Relaxed structures from a DFT study of Si3Ge (P-4m2) with Sb on 4.17% of the Si sites (1.5×10²¹ cm⁻³); ordered alloy, periodic array of neutral dopants, site beside 2 Si and 2 Ge, at the undoped r2SCAN lattice

They can include metastable forms, forms that only their symmetry keeps from distorting, and reference structures, such as a clean host or a free molecule. Many lattices were held, and may come from another functional.

A doped cell (Ge8Si23Sb), relaxed in r2SCAN on the undoped crystal's lattice:
{"group": "Fmm2", "cell": {"a": 15.542, "b": 15.542, "c": 10.985}, "sites": [["Ge", "8d", 0.1239, 0, 0.3749], ["Ge", "8d", 0.1364, 0, 0.8865], ["Ge", "16e", 0.1257, 0.2495, 0.8738], ["Sb", "4a", 0, 0, 0.7479], ["Si", "4a", 0, 0, 0.2469], ["Si", "8b", 0.25, 0.25, 0.2469], ["Si", "8c", 0, 0.1239, 0.1254], ["Si", "8c", 0, 0.1355, 0.6146], ["Si", "8c", 0, 0.2473, 0.2481], ["Si", "8d", 0.2473, 0, 0.2453], ["Si", "16e", 0.1256, 0.1272, 0.0059], ["Si", "16e", 0.1267, 0.1258, 0.5005], ["Si", "16e", 0.2495, 0.1257, 0.6259]]}

A doped cell (Ge8Si23Sb), relaxed in r2SCAN on the undoped crystal's lattice:
{"group": "I-42m", "cell": {"a": 10.99, "c": 10.985}, "sites": [["Ge", "16j", 0.0014, 0.2527, 0.2473], ["Sb", "2b", 0, 0, 0.5], ["Si", "2a", 0, 0, 0], ["Si", "4c", 0, 0.5, 0], ["Si", "8i", 0.1238, 0.1238, 0.1216], ["Si", "8i", 0.1358, 0.1358, 0.6327], ["Si", "8i", 0.2473, 0.2473, 0.9987], ["Si", "16j", 0.1239, 0.3753, 0.3792]]}
